Relaxed surfaces of YFeO3 (Pnma)

Miller indices refer to the conventional cell with roughly a = 5.6 Å, b = 7.6 Å, c = 5.3 Å. A slab's termination, or an adsorbate's site, needn't be the most stable one. Unless it was free, the lattice is the bulk crystal's, which may come from another functional.

A (001) slab (8 Fe, 24 O and 8 Y atoms), relaxed in r2SCAN+U:
40
Lattice="5.6018 0 0 0 7.6275 0 0 0 27.3213" pbc="T T F"
O 4.633 0.078 8.851
O 4.633 3.734 8.851
O 2.375 5.72 9.032
Y 0.129 5.72 9.342
Y 0.086 1.906 9.641
Fe 2.92 3.896 9.678
Fe 2.92 7.544 9.678
O 2.372 1.906 9.804
O 0.982 4.205 10.755
O 0.981 7.235 10.756
O 3.619 4.152 11.423
O 3.619 7.288 11.423
O 5.133 1.907 11.699
Y 2.199 5.72 12.23
Fe 5.384 3.834 12.328
Fe 5.384 7.607 12.328
Y 2.938 1.907 12.408
O 0.013 5.72 12.939
O 1.444 0.491 13.388
O 1.445 3.322 13.389
O 4.245 0.491 13.933
O 4.245 3.322 13.933
O 2.814 5.721 14.382
Y 0.137 1.907 14.914
Fe 2.583 3.834 14.993
Fe 2.583 7.608 14.993
Y 5 5.721 15.091
O 2.332 1.907 15.623
O 0.818 4.153 15.898
O 0.818 7.289 15.898
O 3.782 4.206 16.565
O 3.783 7.237 16.566
O 5.172 1.908 17.517
Fe 0.119 3.898 17.643
Fe 0.119 7.546 17.643
Y 2.887 1.908 17.681
Y 2.93 5.722 17.98
O 5.176 5.721 18.29
O 1.832 0.08 18.47
O 1.833 3.736 18.47
